Relaxed structures: Fd-3m YRh2(100) on I4/mcm Fe2B(001)

1 cell of YRh2(100) on 1 of Fe2B(001), with [01-1] along [010]; the film is strained by −4.0% and −4.0% in the plane and +4.9% along its normal. The learned potential PET-MAD placed the film on the substrate, for up to three pairs of terminations. DFT then relaxed up to 6 Å on each side of the interface, with the rest of the substrate held and the rest of the film rigid, and the same atoms of each slab alone.

The interface (12 B, 24 Fe, 14 Rh and 7 Y atoms), relaxed in r2SCAN+rVV10:
57
Lattice="5.0809 0 0 0 5.0809 0 0 0 40.32" pbc="T T F"
Fe 1.692 0.849 7.45
Fe 4.232 1.692 7.45
Fe 0.849 3.389 7.45
Fe 3.389 4.232 7.45
B 0 0 8.507
B 2.541 2.541 8.507
Fe 3.389 0.849 9.563
Fe 0.849 1.692 9.563
Fe 4.232 3.389 9.563
Fe 1.692 4.232 9.563
B 0 0 10.619
B 2.541 2.541 10.619
Fe 1.692 0.849 11.676
Fe 4.232 1.692 11.676
Fe 0.849 3.389 11.676
Fe 3.389 4.232 11.676
B 0 0 12.732
B 2.541 2.541 12.732
Fe 3.389 0.849 13.789
Fe 0.849 1.692 13.789
Fe 4.232 3.389 13.789
Fe 1.692 4.232 13.789
B 5.079 0 14.846
B 2.539 2.542 14.84
Fe 1.678 0.861 15.914
Fe 4.211 1.679 15.919
Fe 0.834 3.381 15.907
Fe 3.37 4.244 15.905
B 2.52 2.54 16.977
B 5.068 5.077 16.962
Fe 4.273 3.329 17.941
Fe 1.726 4.312 17.97
Fe 3.433 0.9 18.114
Fe 0.855 1.626 18.081
B 2.472 2.619 18.874
B 5.053 5.004 18.97
Rh 0.819 3.496 20.206
Rh 3.428 3.888 20.211
Y 2.019 1.029 20.93
Rh 4.554 2.359 22.172
Rh 4.686 4.935 22.254
Y 2.078 3.625 23.093
Rh 3.33 1.105 24.14
Rh 0.803 1.16 24.161
Y 4.614 3.669 25.079
Rh 2.075 2.403 26.098
Rh 2.077 4.945 26.098
Y 4.617 1.134 27.08
Rh 0.799 3.674 28.076
Rh 3.353 3.676 28.075
Y 2.076 1.134 28.991
Rh 4.615 2.393 30.07
Rh 4.621 4.95 30.075
Y 2.075 3.674 30.84
Rh 0.855 1.138 31.962
Rh 3.299 1.128 31.962
Y 4.614 3.67 32.835

The slab of I4/mcm Fe2B(001) alone (12 B and 24 Fe atoms), relaxed in r2SCAN+rVV10:
36
Lattice="5.0809 0 0 0 5.0809 0 0 0 25.6" pbc="T T F"
Fe 1.692 0.849 6.989
Fe 4.232 1.692 6.989
Fe 0.849 3.389 6.989
Fe 3.389 4.232 6.989
B 0 0 8.046
B 2.541 2.541 8.046
Fe 3.389 0.849 9.102
Fe 0.849 1.692 9.102
Fe 4.232 3.389 9.102
Fe 1.692 4.232 9.102
B 0 0 10.159
B 2.541 2.541 10.159
Fe 1.692 0.849 11.215
Fe 4.232 1.692 11.215
Fe 0.849 3.389 11.215
Fe 3.389 4.232 11.215
B 0 0 12.272
B 2.541 2.541 12.272
Fe 3.389 0.849 13.328
Fe 0.849 1.692 13.328
Fe 4.232 3.389 13.328
Fe 1.692 4.232 13.328
B 0 0 14.392
B 2.54 2.54 14.392
Fe 1.694 0.846 15.446
Fe 4.235 1.694 15.446
Fe 0.846 3.386 15.446
Fe 3.386 4.235 15.446
B 0 0 16.436
B 2.54 2.54 16.436
Fe 3.399 0.859 17.599
Fe 0.859 1.681 17.599
Fe 4.221 3.4 17.599
Fe 1.681 4.221 17.599
B 0 0 18.277
B 2.54 2.54 18.277

The strained slab of Fd-3m YRh2(100) alone (14 Rh and 7 Y atoms), relaxed in r2SCAN+rVV10:
21
Lattice="5.0809 0 0 0 5.0809 0 0 0 25.6" pbc="T T F"
Rh 0.78 3.661 6.577
Rh 3.333 3.661 6.576
Y 2.055 1.12 7.149
Rh 4.596 2.375 8.437
Rh 4.595 4.947 8.438
Y 2.055 3.661 9.257
Rh 0.813 1.121 10.321
Rh 3.296 1.121 10.32
Y 4.595 3.661 11.262
Rh 2.054 2.39 12.301
Rh 2.055 4.931 12.3
Y 4.595 1.121 13.282
Rh 0.778 3.661 14.279
Rh 3.332 3.663 14.278
Y 2.055 1.121 15.193
Rh 4.594 2.38 16.273
Rh 4.6 4.937 16.277
Y 2.054 3.661 17.042
Rh 0.834 1.125 18.165
Rh 3.278 1.115 18.165
Y 4.593 3.657 19.038

The interface (12 B, 24 Fe, 14 Rh and 7 Y atoms), relaxed in r2SCAN+rVV10:
57
Lattice="5.0809 0 0 0 5.0809 0 0 0 40.32" pbc="T T F"
B 0 0 7.038
Fe 3.389 0.849 8.095
Fe 0.849 1.692 8.095
Fe 4.232 3.389 8.095
Fe 1.692 4.232 8.095
B 0 0 9.151
B 2.541 2.541 9.151
Fe 1.692 0.849 10.207
Fe 4.232 1.692 10.207
Fe 0.849 3.389 10.207
Fe 3.389 4.232 10.207
B 0 0 11.264
B 2.541 2.541 11.264
Fe 3.389 0.849 12.32
Fe 0.849 1.692 12.32
Fe 4.232 3.389 12.32
Fe 1.692 4.232 12.32
B 0 0 13.377
B 2.541 2.541 13.377
Fe 1.691 0.832 14.426
Fe 4.242 1.683 14.433
Fe 0.846 3.392 14.43
Fe 3.4 4.231 14.435
B 2.544 2.529 15.444
B 0.004 5.07 15.534
Fe 3.366 0.839 16.54
Fe 0.857 1.71 16.524
Fe 1.707 4.192 16.549
Fe 4.219 3.36 16.553
B 5.08 5.06 17.484
B 2.55 2.531 17.625
Fe 1.64 0.82 18.588
Fe 4.297 1.633 18.64
Fe 0.887 3.46 18.743
Fe 3.512 4.181 18.727
B 2.569 2.432 19.473
Rh 0.357 0.29 20.674
Rh 2.877 0.687 20.708
Y 4.31 2.981 21.451
Rh 1.752 4.216 22.62
Rh 1.594 1.702 22.71
Y 4.206 0.43 23.579
Rh 0.403 3.022 24.625
Rh 2.955 2.963 24.587
Y 1.668 0.447 25.532
Rh 4.2 1.723 26.553
Rh 4.198 4.262 26.554
Y 1.659 2.993 27.535
Rh 0.395 0.454 28.53
Rh 2.922 0.453 28.531
Y 4.199 2.993 29.446
Rh 1.663 1.728 30.53
Rh 1.657 4.252 30.525
Y 4.199 0.452 31.295
Rh 0.341 2.987 32.418
Rh 2.978 2.997 32.417
Y 1.657 0.448 33.29

The slab of I4/mcm Fe2B(001) alone (12 B and 24 Fe atoms), relaxed in r2SCAN+rVV10:
36
Lattice="5.0809 0 0 0 5.0809 0 0 0 25.92" pbc="T T F"
B 0 0 6.621
Fe 3.389 0.849 7.678
Fe 0.849 1.692 7.678
Fe 4.232 3.389 7.678
Fe 1.692 4.232 7.678
B 0 0 8.734
B 2.541 2.541 8.734
Fe 1.692 0.849 9.791
Fe 4.232 1.692 9.791
Fe 0.849 3.389 9.791
Fe 3.389 4.232 9.791
B 0 0 10.847
B 2.541 2.541 10.847
Fe 3.389 0.849 11.904
Fe 0.849 1.692 11.904
Fe 4.232 3.389 11.904
Fe 1.692 4.232 11.904
B 0 0 12.96
B 2.541 2.541 12.96
Fe 1.689 0.846 14.019
Fe 4.235 1.689 14.019
Fe 0.846 3.392 14.019
Fe 3.392 4.235 14.019
B 0 0 15.116
B 2.54 2.541 15.069
Fe 3.384 0.851 16.132
Fe 0.85 1.697 16.132
Fe 4.23 3.384 16.132
Fe 1.697 4.231 16.132
B 0 0 17.142
B 2.54 2.541 17.141
Fe 1.654 0.861 18.256
Fe 4.22 1.655 18.256
Fe 0.86 3.427 18.256
Fe 3.426 4.221 18.256
B 2.54 2.541 18.968

The interface (12 B, 24 Fe, 14 Rh and 7 Y atoms), relaxed in r2SCAN+rVV10:
57
Lattice="5.0809 0 0 0 5.0809 0 0 0 40.32" pbc="T T F"
B 0 0 7.092
B 2.541 2.541 7.092
Fe 3.389 0.849 8.149
Fe 0.849 1.692 8.149
Fe 4.232 3.389 8.149
Fe 1.692 4.232 8.149
B 0 0 9.205
B 2.541 2.541 9.205
Fe 1.692 0.849 10.262
Fe 4.232 1.692 10.262
Fe 0.849 3.389 10.262
Fe 3.389 4.232 10.262
B 0 0 11.318
B 2.541 2.541 11.318
Fe 3.389 0.849 12.374
Fe 0.849 1.692 12.374
Fe 4.232 3.389 12.374
Fe 1.692 4.232 12.374
B 0 0 13.431
B 2.541 2.541 13.431
Fe 1.688 0.837 14.488
Fe 4.235 1.684 14.489
Fe 0.839 3.392 14.491
Fe 3.397 4.235 14.492
B 2.541 2.542 15.517
B 5.073 5.079 15.598
Fe 3.358 0.862 16.607
Fe 0.856 1.727 16.588
Fe 4.203 3.373 16.627
Fe 1.718 4.228 16.596
B 5.069 5.074 17.542
B 2.542 2.547 17.683
Fe 1.579 0.874 18.679
Fe 4.201 1.563 18.71
Fe 0.897 3.484 18.694
Fe 3.478 4.213 18.843
Rh 2.585 2.449 20.488
Rh 0.01 2.492 20.783
Y 1.212 4.992 21.375
Rh 3.674 1.188 22.584
Rh 3.7 3.756 22.569
Y 1.183 2.456 23.51
Rh 2.423 4.994 24.528
Rh 4.974 5.002 24.509
Y 3.703 2.46 25.463
Rh 1.15 1.188 26.471
Rh 1.152 3.729 26.471
Y 3.692 4.999 27.453
Rh 2.428 2.46 28.448
Rh 4.955 2.459 28.449
Y 1.151 4.999 29.364
Rh 3.69 1.177 30.443
Rh 3.696 3.734 30.448
Y 1.151 2.458 31.213
Rh 2.374 4.993 32.335
Rh 5.011 5.003 32.335
Y 3.69 2.454 33.208

The slab of I4/mcm Fe2B(001) alone (12 B and 24 Fe atoms), relaxed in r2SCAN+rVV10:
36
Lattice="5.0809 0 0 0 5.0809 0 0 0 25.6" pbc="T T F"
B 0 0 6.989
B 2.541 2.541 6.989
Fe 3.389 0.849 8.046
Fe 0.849 1.692 8.046
Fe 4.232 3.389 8.046
Fe 1.692 4.232 8.046
B 0 0 9.102
B 2.541 2.541 9.102
Fe 1.692 0.849 10.159
Fe 4.232 1.692 10.159
Fe 0.849 3.389 10.159
Fe 3.389 4.232 10.159
B 0 0 11.215
B 2.541 2.541 11.215
Fe 3.389 0.849 12.272
Fe 0.849 1.692 12.272
Fe 4.232 3.389 12.272
Fe 1.692 4.232 12.272
B 0 0 13.328
B 2.541 2.541 13.328
Fe 1.691 0.85 14.386
Fe 4.231 1.691 14.386
Fe 0.85 3.39 14.386
Fe 3.39 4.231 14.386
B 0 0 15.458
B 2.54 2.541 15.458
Fe 3.39 0.85 16.5
Fe 0.85 1.691 16.5
Fe 4.231 3.39 16.5
Fe 1.691 4.231 16.5
B 0 0 17.544
B 2.54 2.541 17.544
Fe 1.659 0.882 18.61
Fe 4.2 1.659 18.61
Fe 0.881 3.422 18.61
Fe 3.422 4.2 18.61
